Relaxed structures: In0.4375Ga0.5625As/In0.125Al0.875As0.6875Sb0.3125 on In0.9125Al0.0875As(001)

Each layer is strained to the substrate's lattice, and an alloy is one quasirandom cell.

Bulk In0.4375Ga0.5625As, strained in its (001) plane (16 As, 9 Ga and 7 In atoms), relaxed in r2SCAN+rVV10:
32
Lattice="8.5546 0 0 0 8.5546 0 0 0 11.2529" pbc="T T T"
In 8.518 4.314 0.745
Ga 4.315 4.31 0.766
Ga 4.317 8.516 0.777
In 8.52 8.516 0.75
As 2.242 4.382 2.106
As 2.231 8.446 2.135
As 6.327 0.002 2.247
As 6.311 4.276 2.218
In 2.188 2.153 3.542
Ga 2.193 6.396 3.524
Ga 6.366 6.398 3.543
Ga 6.361 2.159 3.563
As 0.003 6.328 4.789
As 8.448 2.235 4.897
As 4.278 6.415 4.921
As 4.381 2.136 5.031
Ga 4.306 4.312 6.283
Ga 8.514 4.318 6.258
Ga 4.313 8.517 6.291
In 8.519 8.523 6.277
As 2.142 4.278 7.541
As 2.247 0.003 7.623
As 6.398 4.384 7.655
As 6.307 8.45 7.738
In 2.201 2.161 9.118
In 6.359 2.158 9.125
In 2.195 6.397 9.11
Ga 6.362 6.398 9.116
As 8.449 6.417 10.431
As 0.005 2.137 10.547
As 4.387 6.401 10.632
As 4.28 2.146 10.749

Bulk In0.125Al0.875As0.6875Sb0.3125, strained in its (001) plane (14 Al, 11 As, 2 In and 5 Sb atoms), relaxed in r2SCAN+rVV10:
32
Lattice="8.5546 0 0 0 8.5546 0 0 0 11.3544" pbc="T T T"
Al 4.276 0.011 0.759
In 8.546 0.116 0.835
Al 4.263 4.27 0.772
Al 0.005 4.173 0.868
As 6.379 4.271 2.133
As 2.263 0.005 2.23
As 2.17 4.258 2.153
As 6.283 8.552 2.209
Al 6.29 2.148 3.46
Al 2.269 2.161 3.485
Al 2.166 6.378 3.532
Al 6.387 6.398 3.507
Sb 8.552 2.141 4.862
As 4.287 2.167 4.887
As 4.294 6.384 4.894
As 8.536 6.385 4.856
Al 4.272 0.017 6.171
Al 4.362 4.255 6.254
Al 8.464 4.361 6.345
Al 0.016 8.439 6.269
Sb 6.39 0.09 7.736
As 6.374 4.184 7.7
Sb 2.178 0.007 7.808
Sb 2.179 4.285 7.772
In 6.283 6.318 9.233
Al 6.393 2.257 9.289
Al 2.291 6.404 9.328
Al 2.155 2.173 9.374
As 8.534 2.267 10.65
As 4.291 2.161 10.733
Sb 0.067 6.322 10.726
As 4.211 6.405 10.843

A superlattice of the two layers (21 Al, 42 As, 14 Ga, 13 In and 6 Sb atoms), relaxed in r2SCAN:
96
Lattice="8.5546 0 0 0 8.5546 0 0 0 33.9208" pbc="T T T"
Ga 4.288 4.322 0.647
In 8.529 4.39 0.68
In 8.528 8.439 0.697
Ga 4.292 8.508 0.669
As 6.292 4.301 2.119
As 2.248 4.386 2.051
As 2.237 8.439 2.083
As 6.307 8.531 2.157
In 2.18 2.153 3.485
Ga 6.353 2.161 3.472
Ga 2.212 6.393 3.482
Ga 6.342 6.395 3.491
As 8.551 6.327 4.735
As 8.434 2.233 4.837
As 4.279 6.412 4.902
As 4.382 2.136 4.972
Ga 8.509 4.316 6.214
In 8.515 8.523 6.237
Ga 4.306 4.303 6.257
Ga 4.315 8.522 6.266
As 2.137 4.272 7.52
As 2.242 0.006 7.603
As 6.4 4.378 7.636
As 6.31 8.452 7.72
In 2.201 2.161 9.115
In 6.364 2.157 9.123
In 2.192 6.394 9.1
Ga 6.362 6.395 9.106
As 8.446 6.413 10.438
As 0.007 2.134 10.557
As 4.387 6.398 10.633
As 4.282 2.145 10.757
Ga 4.319 4.31 12.041
In 8.514 4.31 12.019
In 8.517 8.514 12.021
Ga 4.32 8.512 12.05
As 2.242 4.384 13.386
As 2.232 8.435 13.411
As 6.327 -0.001 13.535
As 6.312 4.27 13.514
In 2.195 2.146 14.812
Ga 2.189 6.393 14.825
Ga 6.351 2.149 14.879
Ga 6.371 6.398 14.851
As 0.008 6.323 16.115
As 8.47 2.231 16.194
As 4.275 6.414 16.242
As 4.355 2.129 16.365
Al 4.296 4.316 17.601
Al 8.539 4.299 17.571
Al 4.29 8.504 17.624
In 8.552 8.532 17.597
As 2.146 4.305 18.905
As 6.414 4.319 18.943
As 2.246 8.52 19.038
As 6.318 8.51 19.037
Al 2.246 2.175 20.237
Al 6.323 2.153 20.238
Al 2.162 6.371 20.364
Al 6.4 6.396 20.366
As 4.284 2.174 21.646
Sb 0.01 2.147 21.674
As 4.291 6.382 21.73
As 8.546 6.382 21.707
Al 4.268 0.034 22.984
Al 4.36 4.243 23.072
Al 0.025 8.448 23.098
Al 8.47 4.355 23.18
As 6.376 4.181 24.528
Sb 2.182 0.013 24.645
Sb 6.392 0.099 24.559
Sb 2.182 4.281 24.611
Al 6.399 2.262 26.127
In 6.292 6.321 26.068
Al 2.152 2.175 26.221
Al 2.288 6.405 26.171
As 8.534 2.272 27.511
As 4.295 2.167 27.563
Sb 0.068 6.319 27.599
As 4.214 6.404 27.681
Al 4.28 0.022 28.943
Al 4.261 4.265 28.971
In 8.538 0.124 29.067
Al 0.007 4.164 29.111
As 2.29 0.025 30.426
As 6.254 0.017 30.43
As 2.198 4.246 30.395
As 6.351 4.258 30.362
Al 2.322 2.141 31.747
Al 6.229 2.15 31.73
Al 2.197 6.41 31.729
Al 6.357 6.404 31.712
As 8.541 6.423 32.931
Sb 8.549 2.13 33.012
As 4.293 6.408 33.15
As 4.28 2.146 33.265
